Relaxed structures from a DFT study of an adlayer of CHC on Si-terminated NbSi2(10-12)

They can include metastable forms and reference structures, such as a clean host or a free molecule. Learned potentials proposed many of the starting structures, and made any amorphous part.

A slab (C12H6Nb27Si60), relaxed in rev-vdW-DF2 with the first 45 atoms held:
105
Lattice="14.3393 0 0 -4.658 10.7008 0 0 0 25" pbc="T T F"
Si 10.837 1.617 6
Si 6.56 2.243 6.037
Si -0.275 5.184 6
Si 9.787 5.81 6.037
Si 2.952 8.751 6
Si -1.325 9.377 6.037
Si 13.782 0.504 6.487
Si 2.67 4.071 6.487
Si 5.897 7.638 6.487
Nb 8.364 0.541 6.881
Si 4.105 1.081 6.863
Nb 11.592 4.108 6.881
Si 7.332 4.648 6.863
Nb 0.479 7.674 6.881
Si 10.559 8.215 6.863
Nb 0.284 2.986 7.313
Nb 3.511 6.553 7.313
Nb 6.738 10.12 7.313
Nb 1.702 0.082 7.744
Nb 4.929 3.648 7.744
Nb 8.156 7.215 7.744
Si 9.119 3.031 7.763
Si -1.993 6.598 7.763
Si 1.234 10.165 7.763
Si 12.238 1.901 8.138
Si 1.126 5.468 8.138
Si 4.353 9.035 8.138
Si 6.803 2.023 8.588
Si 2.526 2.649 8.626
Si 10.03 5.59 8.588
Si 5.753 6.216 8.626
Si -1.082 9.157 8.588
Si 8.981 9.783 8.626
Si 9.748 0.911 9.076
Si -1.364 4.478 9.076
Si 1.863 8.045 9.076
Nb 4.331 0.947 9.47
Si 0.071 1.487 9.451
Nb 7.558 4.514 9.47
Si 3.298 5.054 9.451
Nb 10.785 8.081 9.47
Si 6.525 8.621 9.451
Nb 10.589 3.393 9.901
Nb -0.523 6.96 9.901
Nb 2.704 10.526 9.901
Nb 11.999 0.486 10.316
Si 5.084 3.474 10.342
Nb 0.886 4.064 10.321
Si 8.308 7.022 10.329
Nb 4.103 7.618 10.312
Si -2.778 10.594 10.336
Si 8.239 2.288 10.687
Si 11.462 5.843 10.691
Si 0.349 9.42 10.719
Si 12.842 3.015 11.171
Si 1.694 6.595 11.199
Si 4.96 10.144 11.156
Si 2.742 2.444 11.303
Si 5.95 6.021 11.265
Si 9.178 9.581 11.272
Si 8.967 4.895 11.625
Si -2.119 8.426 11.568
Si 5.713 1.356 11.65
Nb 0.325 1.359 12.024
Nb 3.518 4.951 12.014
Nb 6.764 8.497 12.017
Si 2.561 9.055 12.136
Si 10.426 1.949 12.192
Si -0.706 5.481 12.182
Nb 6.663 3.794 12.41
Nb 9.877 7.319 12.381
Nb 3.39 0.169 12.5
Nb 7.985 0.907 12.84
Nb 11.185 4.45 12.865
Nb 0.015 8.094 12.924
Si 12.026 0.193 12.967
Si 0.918 3.75 12.979
Si 4.13 7.314 12.97
Si -3.617 9.753 13.3
Si -2.178 6.889 13.637
Si 4.444 2.64 13.673
Si 13.057 2.832 13.726
Si 7.67 6.143 13.711
Si 1.898 6.443 13.739
Si 5.172 9.976 13.7
Si 1.272 10.5 13.706
Si 8.954 3.35 13.767
C 13.371 0.992 13.949
C 5.461 8.137 13.934
C 2.226 4.598 13.951
C 7.358 2.463 14.192
C 10.596 6.045 14.197
C 0.298 0.44 14.292
C 3.499 4.12 14.32
C 6.732 7.647 14.31
C -0.242 9.911 14.328
C -1.5 9.426 14.42
C 6.102 2.965 14.566
C 9.335 6.556 14.555
H 0.948 0.967 15.006
H 4.106 4.746 14.992
H 7.342 8.284 14.968
H 6.023 3.747 15.338
H 9.243 7.356 15.306
H -1.998 9.18 15.363

A slab (C12H6Nb27Si60), relaxed in rev-vdW-DF2 with the first 45 atoms held:
105
Lattice="14.3393 0 0 -4.658 10.7008 0 0 0 25" pbc="T T F"
Si 10.837 1.617 6
Si 6.56 2.243 6.037
Si -0.275 5.184 6
Si 9.787 5.81 6.037
Si 2.952 8.751 6
Si -1.325 9.377 6.037
Si 13.782 0.504 6.487
Si 2.67 4.071 6.487
Si 5.897 7.638 6.487
Nb 8.364 0.541 6.881
Si 4.105 1.081 6.863
Nb 11.592 4.108 6.881
Si 7.332 4.648 6.863
Nb 0.479 7.674 6.881
Si 10.559 8.215 6.863
Nb 0.284 2.986 7.313
Nb 3.511 6.553 7.313
Nb 6.738 10.12 7.313
Nb 1.702 0.082 7.744
Nb 4.929 3.648 7.744
Nb 8.156 7.215 7.744
Si 9.119 3.031 7.763
Si -1.993 6.598 7.763
Si 1.234 10.165 7.763
Si 12.238 1.901 8.138
Si 1.126 5.468 8.138
Si 4.353 9.035 8.138
Si 6.803 2.023 8.588
Si 2.526 2.649 8.626
Si 10.03 5.59 8.588
Si 5.753 6.216 8.626
Si -1.082 9.157 8.588
Si 8.981 9.783 8.626
Si 9.748 0.911 9.076
Si -1.364 4.478 9.076
Si 1.863 8.045 9.076
Nb 4.331 0.947 9.47
Si 0.071 1.487 9.451
Nb 7.558 4.514 9.47
Si 3.298 5.054 9.451
Nb 10.785 8.081 9.47
Si 6.525 8.621 9.451
Nb 10.589 3.393 9.901
Nb -0.523 6.96 9.901
Nb 2.704 10.526 9.901
Si 5.089 3.442 10.307
Nb 0.892 4.053 10.313
Si 8.311 7.011 10.324
Nb 4.112 7.64 10.323
Si -2.804 10.574 10.315
Nb 11.986 0.478 10.356
Si 8.232 2.293 10.687
Si 11.443 5.859 10.697
Si 0.343 9.423 10.695
Si 12.822 3.024 11.191
Si 1.716 6.597 11.179
Si 4.928 10.168 11.241
Si 2.716 2.439 11.297
Si 5.945 6.031 11.276
Si 9.188 9.579 11.284
Si 8.962 4.798 11.569
Si 5.772 1.306 11.652
Si -2.121 8.436 11.692
Nb 0.323 1.38 12.032
Nb 3.548 4.94 12.022
Nb 6.807 8.499 12.003
Si 2.5 9.06 12.125
Si 10.4 1.952 12.226
Si -0.671 5.495 12.164
Nb 3.37 0.192 12.379
Nb 6.551 3.782 12.373
Nb 9.782 7.258 12.497
Nb 7.949 0.863 12.84
Nb 11.136 4.485 12.858
Nb 0.101 8.019 12.929
Si 0.899 3.798 12.989
Si 4.174 7.384 12.962
Si 11.93 0.239 13.069
Si 4.218 2.61 13.259
Si 7.403 6.184 13.31
Si -3.682 9.795 13.258
Si 8.791 3.319 13.605
Si -2.246 6.748 13.615
Si 13.033 2.891 13.737
Si 2.023 6.429 13.695
Si 1.033 10.376 13.652
C 13.344 1.051 13.971
C 2.266 4.595 13.974
C 9.593 5.916 14.045
C 5.49 8.212 13.976
Si 5.19 10.064 14.018
C 0.25 0.458 14.304
C 3.513 4 14.295
C 6.734 7.614 14.3
C 9.667 4.671 14.665
C 3.67 10.581 14.818
C -1.245 7.549 14.862
C 7.01 0.167 14.975
H 0.924 0.953 15.015
H 4.185 4.494 15.009
H 7.417 8.092 15.014
C -0.156 8.086 15.245
H 9.808 4.535 15.742
H 6.637 0.698 15.863
H 0.407 8.406 16.112

A slab (C12H6Nb27Si60), relaxed in rev-vdW-DF2 with the first 45 atoms held:
105
Lattice="14.3393 0 0 -4.658 10.7008 0 0 0 25" pbc="T T F"
Si 10.837 1.617 6
Si 6.56 2.243 6.037
Si -0.275 5.184 6
Si 9.787 5.81 6.037
Si 2.952 8.751 6
Si -1.325 9.377 6.037
Si 13.782 0.504 6.487
Si 2.67 4.071 6.487
Si 5.897 7.638 6.487
Nb 8.364 0.541 6.881
Si 4.105 1.081 6.863
Nb 11.592 4.108 6.881
Si 7.332 4.648 6.863
Nb 0.479 7.674 6.881
Si 10.559 8.215 6.863
Nb 0.284 2.986 7.313
Nb 3.511 6.553 7.313
Nb 6.738 10.12 7.313
Nb 1.702 0.082 7.744
Nb 4.929 3.648 7.744
Nb 8.156 7.215 7.744
Si 9.119 3.031 7.763
Si -1.993 6.598 7.763
Si 1.234 10.165 7.763
Si 12.238 1.901 8.138
Si 1.126 5.468 8.138
Si 4.353 9.035 8.138
Si 6.803 2.023 8.588
Si 2.526 2.649 8.626
Si 10.03 5.59 8.588
Si 5.753 6.216 8.626
Si -1.082 9.157 8.588
Si 8.981 9.783 8.626
Si 9.748 0.911 9.076
Si -1.364 4.478 9.076
Si 1.863 8.045 9.076
Nb 4.331 0.947 9.47
Si 0.071 1.487 9.451
Nb 7.558 4.514 9.47
Si 3.298 5.054 9.451
Nb 10.785 8.081 9.47
Si 6.525 8.621 9.451
Nb 10.589 3.393 9.901
Nb -0.523 6.96 9.901
Nb 2.704 10.526 9.901
Nb 12.008 0.488 10.327
Si 5.093 3.457 10.335
Nb 0.896 4.055 10.327
Si 8.32 7.024 10.335
Nb 4.123 7.622 10.327
Si -2.793 10.591 10.335
Si 8.225 2.286 10.693
Si 11.452 5.853 10.692
Si 0.34 9.42 10.692
Si 12.833 3.034 11.189
Si 1.721 6.601 11.189
Si 4.948 10.168 11.189
Si 2.723 2.425 11.29
Si 5.951 5.993 11.29
Si 9.178 9.559 11.29
Si 5.746 1.308 11.561
Si 8.973 4.875 11.561
Si -2.139 8.442 11.561
Nb 0.304 1.371 12.036
Nb 3.531 4.938 12.036
Nb 6.758 8.505 12.036
Si 10.468 1.896 12.123
Si -0.644 5.463 12.123
Si 2.583 9.03 12.123
Nb 3.384 0.142 12.492
Nb 6.611 3.709 12.493
Nb 9.838 7.276 12.492
Nb 7.94 0.973 12.895
Nb 11.167 4.54 12.895
Nb 0.055 8.107 12.895
Si 12.031 0.194 12.998
Si 0.919 3.76 12.998
Si 4.146 7.327 12.999
Si 4.217 2.648 13.296
Si 7.445 6.216 13.296
Si -3.668 9.783 13.296
Si 9.097 3.38 13.536
Si -2.015 6.946 13.535
Si 1.211 10.513 13.534
Si 13.04 2.888 13.755
Si 1.928 6.455 13.755
Si 5.155 10.022 13.755
C 13.355 1.041 13.972
C 2.243 4.608 13.972
C 5.47 8.176 13.971
C 0.278 0.477 14.31
C 3.505 4.043 14.311
C 6.731 7.611 14.31
C 6.461 2.24 14.423
C 7.692 2.781 14.369
C 9.688 5.807 14.423
C 10.918 6.348 14.369
C -1.424 9.375 14.423
C -0.194 9.915 14.369
H 0.939 0.991 15.022
H 4.166 4.557 15.022
H 7.392 8.125 15.022
H 5.915 1.971 15.332
H 9.143 5.539 15.332
H -1.97 9.106 15.332

A slab (C20H10Nb27Si60), relaxed in rev-vdW-DF2 with the first 45 atoms held:
117
Lattice="14.3393 0 0 -4.658 10.7008 0 0 0 25" pbc="T T F"
Si 10.837 1.617 6
Si 6.56 2.243 6.037
Si -0.275 5.184 6
Si 9.787 5.81 6.037
Si 2.952 8.751 6
Si -1.325 9.377 6.037
Si 13.782 0.504 6.487
Si 2.67 4.071 6.487
Si 5.897 7.638 6.487
Nb 8.364 0.541 6.881
Si 4.105 1.081 6.863
Nb 11.592 4.108 6.881
Si 7.332 4.648 6.863
Nb 0.479 7.674 6.881
Si 10.559 8.215 6.863
Nb 0.284 2.986 7.313
Nb 3.511 6.553 7.313
Nb 6.738 10.12 7.313
Nb 1.702 0.082 7.744
Nb 4.929 3.648 7.744
Nb 8.156 7.215 7.744
Si 9.119 3.031 7.763
Si -1.993 6.598 7.763
Si 1.234 10.165 7.763
Si 12.238 1.901 8.138
Si 1.126 5.468 8.138
Si 4.353 9.035 8.138
Si 6.803 2.023 8.588
Si 2.526 2.649 8.626
Si 10.03 5.59 8.588
Si 5.753 6.216 8.626
Si -1.082 9.157 8.588
Si 8.981 9.783 8.626
Si 9.748 0.911 9.076
Si -1.364 4.478 9.076
Si 1.863 8.045 9.076
Nb 4.331 0.947 9.47
Si 0.071 1.487 9.451
Nb 7.558 4.514 9.47
Si 3.298 5.054 9.451
Nb 10.785 8.081 9.47
Si 6.525 8.621 9.451
Nb 10.589 3.393 9.901
Nb -0.523 6.96 9.901
Nb 2.704 10.526 9.901
Nb 11.981 0.493 10.335
Si 5.081 3.448 10.332
Si 8.32 7.022 10.338
Nb 4.101 7.61 10.306
Si -2.786 10.59 10.298
Nb 0.9 4.026 10.379
Si 11.421 5.893 10.622
Si 8.235 2.293 10.73
Si 0.374 9.433 10.71
Si 2.814 2.399 11.147
Si 5.979 5.996 11.207
Si 1.725 6.613 11.215
Si 4.948 10.107 11.192
Si 12.833 3.061 11.311
Si 9.166 9.564 11.266
Si 5.735 1.383 11.612
Si 8.908 4.919 11.624
Si -2.111 8.461 11.617
Nb 0.383 1.36 11.986
Nb 6.769 8.418 12.038
Nb 3.555 4.909 12.051
Si 2.568 9.018 12.123
Si 10.341 1.965 12.218
Si -0.843 5.492 12.159
Nb 6.622 3.793 12.379
Nb 9.894 7.316 12.388
Nb 3.332 0.182 12.467
Nb 7.906 0.798 12.848
Nb 11.115 4.611 12.822
Si 4.302 7.301 12.845
Si 11.904 0.215 12.926
Nb 0.092 8.147 12.94
Si 1.501 3.32 13.192
Si -3.679 9.826 13.271
C 0.306 5.018 13.59
Si 1.639 6.272 13.723
Si -2.093 7.054 13.736
Si 5.227 9.974 13.812
Si 1.021 10.633 13.799
C 13.249 1.031 13.873
Si 12.894 2.855 14.037
C 10.173 3.03 13.998
C 5.492 8.124 13.969
Si 4.658 3.001 14.06
C 3.037 3.941 14.098
Si 7.839 6.183 14.152
C 10.687 6.21 14.198
C 0.127 0.459 14.264
C 4.35 1.164 14.325
Si 8.364 2.966 14.285
C 6.764 7.674 14.413
C 0.014 3.942 14.479
C 3.031 5.324 14.456
C 3.091 0.655 14.551
C 5.886 4.261 14.648
C 7.289 4.432 14.589
H 5.345 5.21 14.743
C 9.497 6.758 14.706
C 11.276 3.245 14.824
C 1.005 9.147 14.829
H 0.712 0.983 15.024
C 8.246 1.334 15.017
C 1.026 7.852 15.038
H 7.346 8.388 15.021
C 8.7 0.067 15.072
H 3.763 5.761 15.139
H 2.416 0.898 15.371
H 9.515 7.649 15.353
H 0.53 3.889 15.45
H 3.597 10.003 15.726
H 11.146 3.716 15.807
H 0.989 7.313 15.992

A slab (C20H10Nb27Si60), relaxed in rev-vdW-DF2 with the first 45 atoms held:
117
Lattice="14.3393 0 0 -4.658 10.7008 0 0 0 25" pbc="T T F"
Si 10.837 1.617 6
Si 6.56 2.243 6.037
Si -0.275 5.184 6
Si 9.787 5.81 6.037
Si 2.952 8.751 6
Si -1.325 9.377 6.037
Si 13.782 0.504 6.487
Si 2.67 4.071 6.487
Si 5.897 7.638 6.487
Nb 8.364 0.541 6.881
Si 4.105 1.081 6.863
Nb 11.592 4.108 6.881
Si 7.332 4.648 6.863
Nb 0.479 7.674 6.881
Si 10.559 8.215 6.863
Nb 0.284 2.986 7.313
Nb 3.511 6.553 7.313
Nb 6.738 10.12 7.313
Nb 1.702 0.082 7.744
Nb 4.929 3.648 7.744
Nb 8.156 7.215 7.744
Si 9.119 3.031 7.763
Si -1.993 6.598 7.763
Si 1.234 10.165 7.763
Si 12.238 1.901 8.138
Si 1.126 5.468 8.138
Si 4.353 9.035 8.138
Si 6.803 2.023 8.588
Si 2.526 2.649 8.626
Si 10.03 5.59 8.588
Si 5.753 6.216 8.626
Si -1.082 9.157 8.588
Si 8.981 9.783 8.626
Si 9.748 0.911 9.076
Si -1.364 4.478 9.076
Si 1.863 8.045 9.076
Nb 4.331 0.947 9.47
Si 0.071 1.487 9.451
Nb 7.558 4.514 9.47
Si 3.298 5.054 9.451
Nb 10.785 8.081 9.47
Si 6.525 8.621 9.451
Nb 10.589 3.393 9.901
Nb -0.523 6.96 9.901
Nb 2.704 10.526 9.901
Nb 11.987 0.496 10.335
Si 5.079 3.458 10.344
Si 8.33 7.017 10.34
Nb 4.107 7.621 10.329
Si -2.787 10.588 10.293
Nb 0.905 4.031 10.387
Si 11.429 5.894 10.62
Si 8.255 2.304 10.71
Si 0.351 9.436 10.673
Si 2.815 2.392 11.148
Si 5.993 5.982 11.221
Si 4.978 10.112 11.189
Si 12.841 3.07 11.306
Si 1.724 6.64 11.252
Si 9.167 9.564 11.259
Si 5.749 1.359 11.596
Si 8.909 4.915 11.637
Si -2.16 8.468 11.604
Nb 0.382 1.363 11.972
Nb 6.801 8.427 12.028
Nb 3.53 4.902 12.086
Si 2.58 8.968 12.068
Si 10.361 1.979 12.224
Si -0.808 5.512 12.161
Nb 6.642 3.754 12.393
Nb 9.897 7.314 12.397
Nb 3.327 0.15 12.466
Nb 7.948 0.828 12.816
Nb 11.136 4.612 12.82
Si 4.424 7.208 12.848
Nb 0.064 8.139 12.818
Si 11.933 0.235 12.93
Si 1.497 3.286 13.208
Si -3.698 9.837 13.267
C 0.373 5.079 13.59
Si 1.008 10.69 13.634
Si -2.067 7.062 13.745
Si 1.826 6.207 13.847
C 1.759 9.044 13.845
Si 5.272 9.977 13.816
C 13.269 1.076 13.872
Si 12.925 2.905 14.042
C 10.208 3.057 14.021
C 5.536 8.123 13.966
Si 4.707 2.872 14.095
C 3.078 3.771 14.114
Si 7.856 6.157 14.171
C 10.722 6.226 14.2
C 0.146 0.495 14.259
Si 8.404 2.952 14.295
C 4.376 1.033 14.412
C 6.809 7.676 14.415
C 0.057 3.985 14.47
C 3.122 0.463 14.589
C 7.302 4.398 14.597
C 3.064 5.098 14.58
C 1.577 7.865 14.618
C 5.906 4.179 14.664
H 5.343 5.115 14.744
C 9.517 6.733 14.716
C 11.312 3.282 14.842
H 0.751 1.016 15.007
C 8.255 1.306 14.983
H 7.394 8.387 15.023
C 8.733 0.046 15.057
H 3.815 5.491 15.272
H 2.445 0.646 15.426
H 9.521 7.63 15.357
H 0.539 3.947 15.459
H 1.216 7.942 15.652
H 3.603 9.975 15.687
H 11.18 3.759 15.822

A slab (C20H10Nb27Si60), relaxed in rev-vdW-DF2 with the first 45 atoms held:
117
Lattice="14.3393 0 0 -4.658 10.7008 0 0 0 25" pbc="T T F"
Si 10.837 1.617 6
Si 6.56 2.243 6.037
Si -0.275 5.184 6
Si 9.787 5.81 6.037
Si 2.952 8.751 6
Si -1.325 9.377 6.037
Si 13.782 0.504 6.487
Si 2.67 4.071 6.487
Si 5.897 7.638 6.487
Nb 8.364 0.541 6.881
Si 4.105 1.081 6.863
Nb 11.592 4.108 6.881
Si 7.332 4.648 6.863
Nb 0.479 7.674 6.881
Si 10.559 8.215 6.863
Nb 0.284 2.986 7.313
Nb 3.511 6.553 7.313
Nb 6.738 10.12 7.313
Nb 1.702 0.082 7.744
Nb 4.929 3.648 7.744
Nb 8.156 7.215 7.744
Si 9.119 3.031 7.763
Si -1.993 6.598 7.763
Si 1.234 10.165 7.763
Si 12.238 1.901 8.138
Si 1.126 5.468 8.138
Si 4.353 9.035 8.138
Si 6.803 2.023 8.588
Si 2.526 2.649 8.626
Si 10.03 5.59 8.588
Si 5.753 6.216 8.626
Si -1.082 9.157 8.588
Si 8.981 9.783 8.626
Si 9.748 0.911 9.076
Si -1.364 4.478 9.076
Si 1.863 8.045 9.076
Nb 4.331 0.947 9.47
Si 0.071 1.487 9.451
Nb 7.558 4.514 9.47
Si 3.298 5.054 9.451
Nb 10.785 8.081 9.47
Si 6.525 8.621 9.451
Nb 10.589 3.393 9.901
Nb -0.523 6.96 9.901
Nb 2.704 10.526 9.901
Nb 11.987 0.506 10.338
Si 8.333 7.031 10.339
Nb 4.081 7.647 10.329
Si -2.807 10.575 10.3
Si 5.112 3.444 10.383
Nb 0.907 4.004 10.371
Si 11.428 5.901 10.623
Si 8.239 2.3 10.747
Si 0.381 9.393 10.703
Si 2.861 2.411 11.176
Si 6.004 6.024 11.231
Si 1.721 6.597 11.176
Si 4.947 10.147 11.194
Si 12.833 3.054 11.278
Si 9.197 9.608 11.256
Si 5.712 1.354 11.622
Si 8.933 4.923 11.614
Si -2.174 8.484 11.597
Nb 0.392 1.379 11.959
Nb 6.821 8.511 11.991
Nb 3.524 4.929 12.054
Si -0.815 5.514 12.155
Nb 3.424 0.16 12.34
Si 10.328 1.968 12.326
Si 2.604 8.986 12.252
Nb 9.898 7.364 12.404
Nb 6.705 3.816 12.502
Nb 11.149 4.544 12.785
Si 4.395 7.237 12.826
Nb 7.853 0.807 12.888
Nb 0.018 8.075 12.896
Si 12.005 0.29 12.967
Si 1.334 3.451 13.118
C 0.378 5.231 13.646
Si 7.698 6.157 13.614
Si -3.499 9.88 13.61
Si -2.157 6.896 13.738
Si 1.993 6.189 13.782
Si 5.296 9.993 13.762
C 13.345 1.174 13.9
C 2.007 8.032 13.921
C 5.521 8.15 13.929
Si 4.055 2.233 13.963
C 2.959 3.706 14.012
Si 0.934 10.544 14.004
Si 12.9 2.987 14.075
C 5.771 2.841 14.189
C 10.147 3.128 14.164
C 10.58 6.147 14.159
C 0.263 0.667 14.289
C 6.785 7.637 14.292
Si 8.316 2.953 14.402
C -1.732 10.098 14.427
C 0.021 4.111 14.499
C 3.201 4.997 14.525
C 3.837 0.516 14.565
C 9.296 6.468 14.585
C 1.207 8.854 14.765
C 11.284 3.331 14.926
C 6.626 3.665 14.887
H -1.387 9.139 14.857
H 0.878 1.238 15.001
C 8.254 1.24 14.992
H 7.402 8.239 14.977
C 8.783 0.012 15.053
H 4.068 5.235 15.153
H 9.163 7.191 15.405
H 0.533 4.015 15.469
H 6.399 4.374 15.69
H 3.703 9.921 15.69
H 0.883 8.533 15.762
H 11.208 3.843 15.896

A slab (C20H10Nb27Si60), relaxed in rev-vdW-DF2 with the first 45 atoms held:
117
Lattice="14.3393 0 0 -4.658 10.7008 0 0 0 25" pbc="T T F"
Si 10.837 1.617 6
Si 6.56 2.243 6.037
Si -0.275 5.184 6
Si 9.787 5.81 6.037
Si 2.952 8.751 6
Si -1.325 9.377 6.037
Si 13.782 0.504 6.487
Si 2.67 4.071 6.487
Si 5.897 7.638 6.487
Nb 8.364 0.541 6.881
Si 4.105 1.081 6.863
Nb 11.592 4.108 6.881
Si 7.332 4.648 6.863
Nb 0.479 7.674 6.881
Si 10.559 8.215 6.863
Nb 0.284 2.986 7.313
Nb 3.511 6.553 7.313
Nb 6.738 10.12 7.313
Nb 1.702 0.082 7.744
Nb 4.929 3.648 7.744
Nb 8.156 7.215 7.744
Si 9.119 3.031 7.763
Si -1.993 6.598 7.763
Si 1.234 10.165 7.763
Si 12.238 1.901 8.138
Si 1.126 5.468 8.138
Si 4.353 9.035 8.138
Si 6.803 2.023 8.588
Si 2.526 2.649 8.626
Si 10.03 5.59 8.588
Si 5.753 6.216 8.626
Si -1.082 9.157 8.588
Si 8.981 9.783 8.626
Si 9.748 0.911 9.076
Si -1.364 4.478 9.076
Si 1.863 8.045 9.076
Nb 4.331 0.947 9.47
Si 0.071 1.487 9.451
Nb 7.558 4.514 9.47
Si 3.298 5.054 9.451
Nb 10.785 8.081 9.47
Si 6.525 8.621 9.451
Nb 10.589 3.393 9.901
Nb -0.523 6.96 9.901
Nb 2.704 10.526 9.901
Si 5.065 3.409 10.311
Si -2.799 10.587 10.326
Nb 11.996 0.516 10.365
Nb 0.916 4.019 10.375
Si 8.321 7.026 10.366
Nb 4.108 7.635 10.382
Si 0.311 9.414 10.644
Si 8.237 2.296 10.67
Si 11.45 5.853 10.659
Si 1.738 6.569 11.114
Si 12.856 3.064 11.222
Si 6.04 6.04 11.233
Si 9.319 9.628 11.151
Si 4.972 10.192 11.176
Si 2.82 2.427 11.309
Si 8.907 4.86 11.572
Si 5.722 1.304 11.68
Si -2.159 8.451 11.659
Nb 0.322 1.338 12
Nb 3.647 4.936 12.023
Si -0.697 5.397 12.126
Si 2.428 9.1 12.058
Si 10.472 1.923 12.202
Nb 6.858 8.588 12.158
Nb 3.419 0.1 12.359
Nb 6.555 3.719 12.362
Nb 9.738 7.258 12.606
Nb 7.975 0.862 12.821
Nb 11.132 4.524 12.825
Si 12.437 0.235 12.895
Nb 0.088 8.02 12.886
Si 1.323 4.075 13.025
Si 4.101 7.612 13.076
C 8.905 9.273 13.058
Si 1.983 6.359 13.53
Si -2.202 6.771 13.561
Si 8.801 3.55 13.69
C 4.675 3.931 13.741
C 3.522 9.477 13.781
C 9.993 1.146 13.931
Si 3.562 2.444 13.857
Si 6.63 5.881 13.878
C 8.419 6.167 13.888
Si 5.342 10.019 13.869
Si 0.943 10.471 13.856
C 5.725 7.459 13.985
Si -3.255 10.534 14.105
C 0.77 1.606 14.209
C 9.848 9.115 14.15
C 9.546 5.409 14.297
C 1.722 2.77 14.405
C 12.127 3.671 14.423
C 4.121 0.781 14.518
C 5.791 4.33 14.514
Si 13.348 1.5 14.646
C 6.279 8.606 14.575
C 2.609 10.213 14.638
C 9.148 2.009 14.671
C -1.079 7.329 14.832
C -1.571 10.523 14.775
H 9.476 8.722 15.109
C 0.079 7.791 15.152
H 7.19 8.587 15.183
H -1.282 9.564 15.207
C 12.725 3.094 15.423
H 1.696 3.242 15.407
H 6.133 3.787 15.407
H 9.861 5.466 15.352
H 8.755 1.755 15.66
H 2.87 10.494 15.665
H 0.688 7.992 16.029
H -1.341 3.421 16.428

A slab (C24H12Nb27Si60), relaxed in rev-vdW-DF2 with the first 45 atoms held:
123
Lattice="14.3393 0 0 -4.658 10.7008 0 0 0 25" pbc="T T F"
Si 10.837 1.617 6
Si 6.56 2.243 6.037
Si -0.275 5.184 6
Si 9.787 5.81 6.037
Si 2.952 8.751 6
Si -1.325 9.377 6.037
Si 13.782 0.504 6.487
Si 2.67 4.071 6.487
Si 5.897 7.638 6.487
Nb 8.364 0.541 6.881
Si 4.105 1.081 6.863
Nb 11.592 4.108 6.881
Si 7.332 4.648 6.863
Nb 0.479 7.674 6.881
Si 10.559 8.215 6.863
Nb 0.284 2.986 7.313
Nb 3.511 6.553 7.313
Nb 6.738 10.12 7.313
Nb 1.702 0.082 7.744
Nb 4.929 3.648 7.744
Nb 8.156 7.215 7.744
Si 9.119 3.031 7.763
Si -1.993 6.598 7.763
Si 1.234 10.165 7.763
Si 12.238 1.901 8.138
Si 1.126 5.468 8.138
Si 4.353 9.035 8.138
Si 6.803 2.023 8.588
Si 2.526 2.649 8.626
Si 10.03 5.59 8.588
Si 5.753 6.216 8.626
Si -1.082 9.157 8.588
Si 8.981 9.783 8.626
Si 9.748 0.911 9.076
Si -1.364 4.478 9.076
Si 1.863 8.045 9.076
Nb 4.331 0.947 9.47
Si 0.071 1.487 9.451
Nb 7.558 4.514 9.47
Si 3.298 5.054 9.451
Nb 10.785 8.081 9.47
Si 6.525 8.621 9.451
Nb 10.589 3.393 9.901
Nb -0.523 6.96 9.901
Nb 2.704 10.526 9.901
Si 5.109 3.424 10.321
Si 8.308 7.022 10.306
Nb 4.089 7.627 10.333
Si -2.777 10.595 10.334
Nb 11.996 0.512 10.379
Nb 0.899 3.99 10.375
Si 11.411 5.887 10.594
Si 8.283 2.275 10.678
Si 0.351 9.41 10.742
Si 1.768 6.502 11.147
Si 12.829 3.013 11.23
Si 6.038 6.048 11.241
Si 9.282 9.68 11.152
Si 4.982 10.113 11.191
Si 2.891 2.431 11.257
Si 5.724 1.322 11.622
Si 8.912 4.933 11.613
Si -2.212 8.512 11.667
Nb 0.405 1.423 12.019
Si -0.872 5.513 12.07
Nb 6.918 8.499 12.063
Si 2.583 9.013 12.143
Si 10.38 1.934 12.188
Nb 3.745 4.89 12.211
Nb 6.737 3.766 12.325
Nb 3.41 0.167 12.419
Nb 9.759 7.353 12.414
Nb 7.915 0.775 12.79
Nb 11.123 4.572 12.778
Si 4.309 7.341 12.865
Nb 0.033 7.901 12.914
Si 12.219 0.225 13.03
C 8.897 9.31 13.038
Si 1.126 3.651 13.116
C 0.282 5.406 13.577
Si 1.973 6.258 13.706
Si -2.454 6.853 13.679
C 5.231 3.883 13.83
Si 7.323 5.987 13.756
C 2.103 8.104 13.825
Si 3.986 2.545 13.858
C 10.176 2.904 13.95
Si 5.347 10.121 13.857
Si 1.039 10.662 13.904
C 13.344 1.388 13.952
C 5.45 8.262 13.955
Si 8.337 2.938 14.14
Si 12.826 3.159 14.125
C 2.659 3.777 14.096
C 10.121 5.709 14.086
C 9.862 9.029 14.071
Si -3.267 10.464 14.105
C 6.643 7.627 14.325
C 4.129 0.834 14.532
C 0.3 1.184 14.46
C -0.127 4.327 14.509
C 6.306 4.459 14.493
C 2.98 5.049 14.616
C 8.987 6.165 14.651
C -0.998 7.641 14.73
C 1.361 8.989 14.66
C -1.582 10.616 14.837
C 8.12 1.331 14.921
C 11.159 3.274 14.854
C 8.694 0.106 15.033
H 7.336 8.171 14.987
H 9.483 8.684 15.044
H 0.759 1.948 15.1
H -1.232 9.666 15.248
H 3.796 5.229 15.321
H 6.617 4.203 15.521
H 0.432 4.251 15.453
C -1.958 7.24 15.501
H 8.964 6.737 15.589
H 3.601 9.999 15.64
H 1.055 8.676 15.666
H 10.871 3.783 15.783
H -2.361 7.131 16.502
